Relaxed surfaces of TlCd3O5H4F3 (P1)

Miller indices refer to the conventional cell with roughly a = 5.5 Å, b = 4.8 Å, c = 6.8 Å, alpha = 90.0°, beta = 90.0°, gamma = 90.0°. A slab's termination, or an adsorbate's site, needn't be the most stable one. Unless it was free, the lattice is the bulk crystal's, which may come from another functional.

A (100) slab (6 Cd, 6 F, 8 H, 10 O and 2 Tl atoms), relaxed in r2SCAN+rVV10 with the first 16 atoms held:
32
Lattice="4.7665 0 0 -0.0393 6.9443 0 0 0 24.2787" pbc="T T F"
O 0.879 6.916 10.023
O 0.986 3.477 10.083
H 0.19 3.5 10.648
Cd 2.237 5.253 10.662
Cd 2.115 1.674 10.817
H 4.384 0.008 11.011
O 3.574 0.004 11.624
F 3.449 3.455 11.558
F 1.048 5.163 12.655
O 1.02 1.752 12.805
H 1.791 1.767 13.412
Cd 4.525 3.452 13.54
H 2.432 5.135 13.551
Tl 4.506 6.92 13.587
O 3.184 5.136 14.181
F 3.15 1.752 14.343
O 0.767 1.689 7.091
F 1.079 5.17 7.218
H 1.69 1.683 7.413
H 2.53 5.223 7.92
Cd 4.699 3.452 8.14
Tl 4.688 6.937 8.18
O 3.329 5.212 8.509
F 3.153 1.775 8.613
O 0.632 6.911 15.445
O 0.685 3.444 15.614
H 4.616 3.458 16.146
Cd 1.981 5.222 16.152
Cd 1.903 1.676 16.271
H 3.889 0.013 16.627
F 3.148 3.442 16.872
O 2.973 6.934 17.062
